Relaxed structures: amorphous Ge40Te42Se18

A learned potential made each cell by melting and quenching, and DFT then relaxed it at 0 K.

A cell of the glass, with its volume free (40 Ge, 18 Se and 42 Te atoms), relaxed in r2SCAN+rVV10:
100
Lattice="14.5787 0 0 0 14.5787 0 0 0 14.5787" pbc="T T T"
Te 2.838 4.492 0.199
Te 11.002 6.424 0.229
Ge 6.305 7.114 0.175
Ge 7.622 0.607 0.33
Ge 11.266 1.298 0.517
Te 8.068 12.612 0.456
Te 0.256 8.225 0.663
Te 1.249 0.591 0.924
Te 7.936 9.041 0.921
Ge 5.368 3.634 0.997
Ge 14.403 10.957 0.968
Te 12.753 3.438 1.22
Ge 3.177 7.114 1.566
Ge 12.659 7.549 1.947
Ge 3.744 0.102 1.992
Te 3.844 10.202 2.056
Se 5.543 6.319 2.332
Se 8.956 3.887 2.381
Ge 8.351 1.596 2.502
Ge 0.274 2.341 2.487
Se 10.506 0.536 2.66
Ge 2.192 3.894 2.683
Se 11.414 9.46 2.839
Ge 1.547 11.164 2.925
Te 13.019 12.792 3.081
Te 6.3 12.977 3.055
Ge 11.129 3.341 3.548
Te 4.117 2.348 3.58
Te 12.518 5.933 4.028
Te 2.089 6.126 4.073
Te 8.636 7.05 4.08
Ge 5.066 10.936 4.317
Te 2.428 13.251 4.378
Ge 6.697 8.922 4.5
Te 7.075 0.695 4.64
Se 14.214 1.8 4.747
Ge 4.72 5.777 4.848
Ge 12.443 10.79 4.834
Ge 14.518 13.999 4.782
Te 0.593 9.544 4.885
Ge 10.993 8.055 4.989
Te 9.69 12.013 5.207
Te 7.416 3.524 5.832
Se 5.059 7.899 5.994
Ge 7.97 10.274 6.181
Se 10.796 0.98 6.478
Ge 2.905 1.548 6.492
Ge 8.259 6.157 6.672
Se 3.404 3.974 7.124
Ge 0.726 10.995 7.099
Te 13.705 13.094 7.139
Te 10.751 5.126 7.184
Ge 8.853 14.096 7.2
Ge 9.539 2.821 7.267
Se 5.064 0.579 7.429
Ge 11.15 10.841 7.642
Se 6.542 11.586 7.595
Te 3.142 11.688 7.583
Se 14.024 7.36 7.755
Te 9.292 8.77 7.9
Ge 6.079 2.942 8.308
Se 13.767 3.711 8.532
Se 1.671 1.333 8.93
Ge 0.006 9.412 8.905
Se 9.936 12.526 9.139
Te 8.421 1.814 9.4
Ge 2.793 3.414 9.363
Ge 14.359 5.779 9.525
Te 5.695 7.999 9.52
Ge 3.919 0.139 9.581
Te 7.276 5.435 9.56
Ge 7.823 11.407 9.61
Ge 3.812 10.126 9.657
Ge 11.296 7.649 9.787
Te 12.443 10.073 10.246
Se 12.174 0.593 10.295
Te 2.185 5.692 10.488
Ge 12.981 2.789 10.586
Se 1.687 9.219 10.571
Te 6.677 13.407 10.91
Te 4.664 2.549 10.966
Ge 7.145 9.501 11.186
Se 11.247 4.251 11.365
Ge 5.4 5.394 11.46
Te 0.532 12.691 11.465
Te 9.1 7.727 11.637
Te 12.902 6.151 11.784
Te 4.382 11.945 11.798
Ge 13.724 0.221 12.097
Se 0.021 2.455 12.302
Te 9.41 12.154 12.594
Te 9.392 1.791 13.362
Te 4.337 8.147 13.37
Ge 6 10.343 13.409
Te 7.118 4.923 13.597
Te 1.795 11.884 13.807
Ge 9.998 8.652 13.925
Te 11.463 10.796 13.937
Te 5.203 1.136 14.174
Te 12.688 13.9 14.266

A cell of the glass, with its volume free (40 Ge, 18 Se and 42 Te atoms), relaxed in r2SCAN+rVV10:
100
Lattice="14.6219 0 0 0 14.6219 0 0 0 14.6219" pbc="T T T"
Te 2.712 8.742 0.617
Se 6.502 10.014 0.624
Se 13.292 9.045 0.764
Ge 7.756 0.862 0.921
Ge 10.861 2.975 0.95
Se 2.22 1.525 1.087
Ge 0.671 3.364 1.287
Ge 7.53 4.377 1.379
Ge 6.7 12.196 1.44
Te 13.473 13.122 1.489
Ge 4.147 4.798 1.887
Se 5.773 0.953 2.236
Te 9.896 0.209 2.32
Ge 0.541 8.483 2.279
Se 10.318 10.882 2.311
Te 13.243 2.324 2.536
Te 4.293 12.524 2.51
Te 5.575 6.88 2.595
Te 1.678 5.323 2.67
Ge 8.951 8.862 2.795
Ge 8.733 12.552 2.784
Te 9.702 4.622 2.923
Te 1.071 11.064 3.246
Ge 5.157 2.986 3.283
Te 12.344 6.204 3.733
Ge 3.553 10.159 3.668
Se 3.209 2.137 4.433
Te 3.694 7.457 4.669
Ge 10.541 7.998 4.741
Te 7.108 9.78 4.687
Ge 12.319 3.611 4.83
Ge 8.065 12.192 5.072
Ge 4.057 13.478 5.184
Te 6.559 3.759 5.377
Te 14.373 7.375 5.583
Te 12.569 9.636 5.664
Te 0.621 14.039 5.765
Te 9.269 1.633 5.915
Ge 0.961 11.343 5.938
Se 6.429 13.683 5.955
Te 0.136 3.719 6.062
Se 3.467 11.129 6.073
Te 11.806 0.49 6.184
Ge 4.189 3.17 6.323
Te 10.278 11.952 6.431
Te 9.27 6.911 6.725
Te 3.154 5.544 6.919
Ge 8.106 9.271 7.25
Ge 13.142 2.337 7.572
Te 5.46 8.557 7.696
Ge 13.445 6.156 7.958
Ge 14.192 9.804 8.049
Ge 6.211 0.93 8.201
Se 3.901 1.803 8.196
Te 11.404 4.166 8.315
Ge 0.295 13.855 8.327
Ge 5.504 5.876 8.361
Ge 9.605 2.13 8.464
Ge 8.525 12.094 8.552
Te 13.027 12.107 8.82
Se 12.431 8.137 9.21
Te 2.621 13.062 9.184
Se 14.27 1.279 9.419
Ge 2.789 8.212 9.531
Se 0.645 5.965 9.556
Te 9.902 14.413 9.693
Te 7.536 3.102 9.876
Te 5.07 9.986 10.074
Se 5.948 13.988 10.051
Te 8.131 7.15 10.35
Te 10.033 10.659 10.29
Te 4.122 6.128 10.683
Te 0.982 9.555 11.149
Ge 13.887 7.32 11.184
Ge 7.749 0.533 11.276
Ge 12.788 13.676 11.431
Ge 10.57 7.761 11.48
Te 11.247 4.898 11.678
Ge 2.626 13.851 11.664
Ge 8.453 4.9 11.877
Ge 5.997 8.076 11.861
Se 3.895 1.236 12.022
Te 8.823 12.165 12.36
Se 0.47 13.723 12.674
Se 12.389 11.432 12.754
Ge 7.681 9.829 13.071
Te 3.767 11.941 13.067
Se 11.681 0.664 13.241
Te 0.248 3.721 13.304
Ge 2.64 2.556 13.572
Ge 1.671 10.443 13.602
Te 8.287 2.782 13.927
Te 4.413 4.529 13.959
Te 9.616 8.101 14.129
Se 6.853 13.706 14.207
Ge 13.944 0.746 14.405
Te 11.981 5.151 14.392
Te 7.266 6.537 14.437
Ge 14.013 11.123 14.493
Ge 11.118 13.116 14.484

A cell of the glass, with its volume free (40 Ge, 18 Se and 42 Te atoms), relaxed in r2SCAN+rVV10:
100
Lattice="14.4891 0 0 0 14.4891 0 0 0 14.4891" pbc="T T T"
Ge 2.58 8.386 0.087
Te 11.607 12.047 0.198
Te 6.032 13.131 0.168
Ge 11.84 3.398 0.426
Te 9.052 0.522 0.542
Te 4.925 5.053 0.627
Ge 1.141 10.303 0.822
Se 13.08 5.372 1.014
Se 13.718 8.827 1.119
Ge 7.604 6.137 1.202
Ge 6.662 1.796 1.44
Ge 0.95 4.076 1.372
Ge 8.466 10.032 1.396
Te 9.963 7.833 1.634
Te 13.746 1.6 1.714
Te 3.732 2.663 1.844
Ge 6.113 9.255 1.808
Ge 10.063 2.52 2.028
Te 2.453 6.634 2.061
Te 2.394 14.277 2.242
Ge 11.945 10.26 2.442
Ge 4.897 13.083 2.519
Te 7.977 3.953 2.862
Ge 8.797 14.007 2.993
Se 6.514 7.337 3.129
Ge 0.22 7.649 3.096
Ge 1.447 11.326 3.136
Se 13.52 12.046 3.406
Te 4.739 10.664 3.529
Te 9.293 11.453 3.536
Ge 13.488 3.084 3.863
Se 1.001 4.315 3.904
Se 10.336 1.08 3.995
Te 6.424 0.115 4.073
Te 11.499 4.791 4.164
Se 1.201 9.297 4.548
Ge 1.6 0.37 4.817
Ge 13.192 6.67 4.939
Te 11.637 8.796 5.153
Ge 13.564 10.819 5.719
Te 3.858 6.711 5.776
Te 13.71 1.294 5.895
Se 3.03 1.967 5.909
Te 2.046 12.506 5.907
Te 11.234 12.623 6.273
Te 7.921 7.199 6.514
Te 9.624 3.962 7.135
Ge 1.187 2.409 7.35
Ge 13.245 5.427 7.334
Se 7.763 11.441 7.349
Se 4.36 10.262 7.418
Te 8.681 0.541 7.509
Ge 5.751 6.002 7.454
Te 6.034 3.345 7.552
Ge 3.208 8.15 7.842
Te 0.616 8.414 7.911
Se 0.996 4.674 8.044
Ge 10.14 10.809 8.049
Te 5.018 14.047 8.001
Te 12.061 3.103 8.12
Ge 9.396 6.237 8.482
Ge 1.677 13 8.491
Ge 11.122 14.243 8.533
Ge 6.567 9.547 8.638
Te 11.795 7.108 9.013
Ge 8.198 2.614 9.172
Ge 7.436 13.123 9.208
Se 14.148 11.985 9.3
Te 0.976 0.892 9.425
Ge 3.714 11.693 9.472
Te 4.73 7.046 9.666
Te 4.106 3.219 9.941
Ge 0.451 9.887 10.076
Ge 4.779 0.697 10.299
Te 10.048 12.45 10.305
Te 7.837 5.878 10.611
Te 5.972 11.144 10.834
Se 2.653 10 10.932
Ge 10.592 4.151 11.15
Te 7.12 0.554 11.464
Te 13.372 4.43 11.528
Se 3.167 13.852 11.518
Te 12.903 9.402 11.584
Se 10.643 1.67 11.655
Te 8.805 8.199 11.933
Te 2.344 3.202 12.382
Ge 13.133 12.103 12.372
Ge 3.986 5.412 12.536
Te 1.746 6.997 12.53
Ge 12.611 2.24 12.836
Se 14.064 0.537 13.336
Te 6.415 2.897 13.261
Ge 13.372 6.635 13.274
Se 9.868 4.706 13.604
Ge 10.671 7.056 13.556
Te 9.255 11.02 13.566
Se 0.801 11.969 13.691
Ge 4.041 1.801 13.823
Ge 3.545 13.848 13.923
Te 5.077 8.814 13.952

A cell of the glass, with its volume free (40 Ge, 18 Se and 42 Te atoms), relaxed in r2SCAN+rVV10:
100
Lattice="14.7574 0 0 0 14.7574 0 0 0 14.7574" pbc="T T T"
Ge 1.556 12.556 0.22
Ge 4.654 2.828 0.314
Ge 3.604 13.928 0.293
Se 13.309 1.354 0.355
Ge 7.462 4.926 0.38
Te 1.975 10.012 0.651
Te 9.586 13.709 0.735
Te 6.774 1.429 0.819
Se 8.801 10.19 0.783
Ge 4.6 10.456 0.778
Ge 7.558 8.196 0.997
Te 2.584 1.423 1.096
Te 12.757 10.522 1.171
Te 4.924 5.155 1.33
Te 14.469 7.101 1.39
Ge 11.654 6.484 1.658
Te 5.381 12.735 1.736
Se 0.006 13.348 1.824
Se 5.488 8.687 2.118
Se 8.478 6.4 2.199
Se 12.589 4.275 3.033
Se 1.975 4.372 3.121
Ge 14.66 5.488 3.361
Te 9.834 1.462 3.463
Te 11.156 8.073 3.845
Ge 13.852 8.915 3.892
Te 2.082 10.217 3.857
Ge 0.706 12.519 4.009
Te 11.472 12.532 3.963
Te 14.137 1.175 4.284
Te 2.941 13.822 4.57
Te 5.31 2.923 4.903
Te 9.268 3.678 5
Ge 2.742 3.244 5.125
Ge 11.75 4.361 5.339
Te 5.779 6.951 5.284
Ge 10.311 14.429 5.302
Se 14.572 6.78 5.396
Ge 1.639 1.071 5.502
Ge 13.492 12.755 5.761
Ge 12.119 6.784 5.977
Te 5.34 11.103 6.054
Te 8.06 13.415 6.18
Ge 12.856 2.285 6.275
Se 13.878 10.265 6.275
Ge 2.757 10.865 6.4
Ge 5.063 4.875 6.669
Te 9.23 9.457 6.666
Se 2.691 4.681 7.034
Se 11.313 0.725 7.203
Ge 5.442 8.704 7.245
Te 2.617 8.4 7.509
Te 7.257 1.704 7.702
Se 8.442 5.829 7.69
Ge 1.137 0.99 7.903
Ge 9.043 11.696 7.927
Se 14.299 2.735 8.161
Ge 11.021 7.965 8.209
Te 4.534 14.071 8.212
Ge 12.519 10.025 8.289
Ge 6.785 4.173 8.435
Ge 2.466 12.412 8.394
Se 0.407 13.632 8.715
Te 11.406 12.356 8.755
Ge 7.51 8.678 9.05
Te 3.311 1.579 9.32
Te 11.131 3.627 9.496
Te 13.352 6.245 9.605
Te 8.398 0.429 9.891
Ge 9.395 5.519 9.876
Se 14.344 10.372 9.861
Te 7.313 11.311 9.892
Ge 3.191 8.75 10.024
Te 5.36 7.383 10.468
Te 3.173 11.256 10.637
Te 9.847 7.923 10.823
Ge 14.458 8.261 10.847
Te 7.391 4.342 11.08
Ge 9.642 2.302 11.41
Te 12.321 0.763 11.472
Se 1.85 7.524 11.53
Ge 2.557 1.254 12.06
Ge 13.2 5.794 12.225
Te 4.353 3.266 12.482
Te 11.144 10.847 12.52
Te 4.467 14.052 12.568
Te 0.36 4.059 12.673
Ge 8.283 10.683 12.737
Te 0.475 13.037 12.668
Ge 6.66 0.987 12.893
Te 8.467 13.49 12.929
Se 13.431 8.034 13.006
Te 5.299 10.205 13.072
Ge 12.98 2.677 13.172
Ge 4.882 7.471 13.227
Te 11.17 4.612 13.365
Se 7.366 7.096 13.617
Ge 13.114 14.221 13.648
Ge 10.92 9.008 14.601
Ge 11.665 12.434 14.551

A cell of the glass, with its volume free (40 Ge, 18 Se and 42 Te atoms), relaxed in r2SCAN+rVV10:
100
Lattice="14.6863 0 0 0 14.6863 0 0 0 14.6863" pbc="T T T"
Ge 2.021 9.543 0.022
Ge 9.471 6.837 0.133
Se 3.334 1.783 0.868
Se 9.844 4.652 0.854
Te 10.25 14.648 0.871
Se 5.901 5.096 1.423
Ge 12.301 13.222 1.597
Te 1.744 5.413 1.728
Ge 11.172 9.48 1.896
Ge 4.992 2.976 2.041
Se 4.866 12.495 2.02
Te 6.883 1.118 2.07
Te 13.038 7.595 2.194
Te 1.169 10.486 2.249
Ge 2.31 12.982 2.324
Te 8.837 8.083 2.35
Se 14.123 14.57 2.409
Ge 5.789 10.205 2.576
Te 13.032 3.574 2.885
Ge 9.38 5.474 3.193
Te 3.164 7.482 3.468
Ge 5.085 5.734 3.585
Te 8.01 11.214 3.713
Te 11.968 11.686 3.699
Ge 11.922 5.803 3.759
Te 8.417 2.497 3.902
Ge 4.997 14.315 3.89
Se 4.286 3.575 4.251
Ge 13.462 13.703 4.557
Se 1.358 1.697 4.713
Te 4.251 9.871 4.877
Ge 13.903 2.713 5.155
Te 7.004 6.415 5.198
Te 14.518 8.591 5.436
Te 6.536 12.697 5.472
Ge 6.537 1.544 5.622
Te 10.197 8.558 5.842
Se 0.604 12.812 5.843
Te 12.268 0.821 5.99
Ge 13.023 6.494 5.962
Ge 5.91 8.502 6.343
Se 9.873 3.958 6.467
Ge 1.415 0.258 6.594
Te 14.563 4.546 6.888
Te 8.313 0.264 7.243
Te 3.892 14.227 7.154
Ge 8.156 9.137 7.349
Te 10.88 12.349 7.413
Te 6.008 3.538 7.575
Ge 11.736 7.646 7.836
Te 4.217 7.192 7.922
Ge 14.466 9.461 7.904
Se 1.917 10.681 8.132
Ge 8.621 2.703 8.16
Ge 10.298 5.535 8.24
Ge 4.751 1.498 8.711
Ge 13.064 11.49 8.676
Ge 0.546 1.111 8.798
Te 8.883 11.21 8.928
Te 8.203 7.09 9.017
Te 12.97 2.452 9.383
Ge 2.73 8.871 9.415
Te 0.53 7.42 9.546
Ge 2.633 2.107 9.852
Ge 10.524 9.069 10.019
Te 14.666 13.501 10.041
Se 6.286 0.411 10.164
Te 9.89 3.923 10.3
Te 2.688 4.641 10.33
Ge 5.773 6.891 10.274
Se 6.132 9.356 10.487
Se 12.324 10.62 10.784
Se 3.901 12.296 10.936
Ge 12.806 0.437 11.126
Te 10.35 14.284 11.211
Te 11.689 6.247 11.303
Ge 3.95 9.941 11.372
Ge 13.851 4.515 11.587
Ge 13.898 8.232 11.858
Se 2.803 1.057 11.979
Ge 5.196 1.106 12.165
Ge 9.453 9.268 12.366
Te 0.939 10.271 12.461
Te 5.998 3.489 12.769
Ge 3.505 4.381 12.864
Te 7.676 7.432 13.049
Se 3.938 6.762 13.068
Te 14.012 1.173 13.323
Ge 3.989 12.664 13.296
Te 12.332 3.315 13.443
Se 14.671 6.469 13.423
Te 8.353 11.437 13.357
Ge 10.404 13.041 13.503
Se 5.801 14.166 13.811
Te 11.422 8.493 14.042
Te 12.735 11.949 14.031
Te 4.58 10.151 14.104
Ge 2.024 7.077 14.448
Te 1.775 13.421 14.375
Ge 1.768 3.372 14.548

A cell of the glass, with its volume free (40 Ge, 18 Se and 42 Te atoms), relaxed in r2SCAN+rVV10:
100
Lattice="14.5649 0 0 0 14.5649 0 0 0 14.5649" pbc="T T T"
Se 8.621 7.751 0.155
Ge 12.411 8.385 0.187
Ge 9.849 13.811 0.245
Te 11.802 5.807 0.65
Te 4.988 9.675 0.66
Te 0.525 8.142 0.793
Ge 6.491 3.88 0.899
Ge 11.883 12.319 1.038
Te 8.958 3.221 1.085
Te 8.41 11.685 1.232
Se 1.021 4.166 1.51
Se 5.522 5.978 1.531
Se 4.608 13.124 1.82
Ge 0.257 14.062 1.759
Se 1.334 11.673 2.029
Ge 14.123 5.957 2.054
Te 5.123 2.082 2.185
Te 11.584 9.859 2.229
Se 12.668 2.438 2.563
Ge 6.982 13.611 2.678
Ge 14.55 9.624 3.104
Se 12.905 13.174 3.195
Ge 0.28 2.901 3.516
Te 10.072 6.762 3.451
Te 1.7 0.748 3.671
Ge 9.641 3.998 3.679
Te 2.875 8.873 3.879
Ge 11.973 0.721 4.031
Te 2.85 5.101 4.039
Te 7.994 8.415 4.185
Ge 2.407 11.462 4.206
Ge 4.353 12.977 4.184
Te 9.442 0.696 4.439
Se 7.293 4.089 4.441
Te 13.491 6.222 4.535
Te 6.558 11.716 4.765
Te 11.019 11.268 5.247
Se 4.694 0.404 5.399
Ge 0.687 4.377 5.522
Se 12.897 0.99 6.163
Ge 9.466 9.417 6.153
Te 0.831 11.482 6.231
Te 4.263 6.076 6.257
Ge 6.832 14.005 6.393
Ge 13.004 9.657 6.54
Se 10.524 3.837 6.616
Ge 8.131 4.053 6.639
Ge 2.845 8.456 6.58
Ge 10.424 1.294 6.997
Te 11.106 7.544 7.093
Te 1.652 1.099 7.467
Te 0.48 7.555 7.473
Ge 4.18 10.595 7.568
Se 7.413 2.112 7.822
Te 7.346 6.168 7.951
Ge 14.351 13.378 8.023
Te 3.909 4.167 8.272
Te 8.244 10.595 8.263
Te 9.734 13.032 8.27
Te 5.565 12.952 8.642
Se 5.403 8.79 8.812
Ge 3.34 14.333 8.992
Te 12.936 10.831 9.067
Te 14.229 4.346 9.264
Ge 9.484 7.088 9.259
Ge 0.51 9.35 9.403
Ge 2.557 10.751 9.483
Te 10.307 4.491 9.63
Ge 0.49 1.971 9.738
Ge 2.083 5.6 9.763
Ge 7.675 3.452 9.925
Te 12.85 0.458 10.012
Se 1.577 12.94 10.013
Se 4.251 1.436 10.461
Ge 8.242 13.612 10.548
Ge 12.906 6.72 11.012
Se 8.897 1.401 11.12
Ge 5.421 9.124 11.145
Ge 2.235 2.172 11.549
Te 0.626 8.017 11.601
Te 7.692 10.299 11.835
Te 3.407 10.505 11.949
Se 2.5 4.442 11.986
Ge 11.994 3.08 12.058
Te 5.616 6.703 12.053
Ge 9.071 7.583 12.295
Te 11.528 8.829 12.328
Te 10.253 12.684 12.332
Te 9.763 4.777 12.454
Ge 12.479 14.14 12.48
Te 5.773 13.722 12.895
Te 5.855 3.042 13.005
Te 13.675 5.061 13.081
Ge 7.926 1.138 13.427
Te 13.796 12.192 13.709
Te 1.989 0.938 13.864
Se 12.296 1.392 13.959
Ge 6.576 11.383 13.987
Ge 4.539 1.124 14.399
Ge 6.289 7.536 14.452
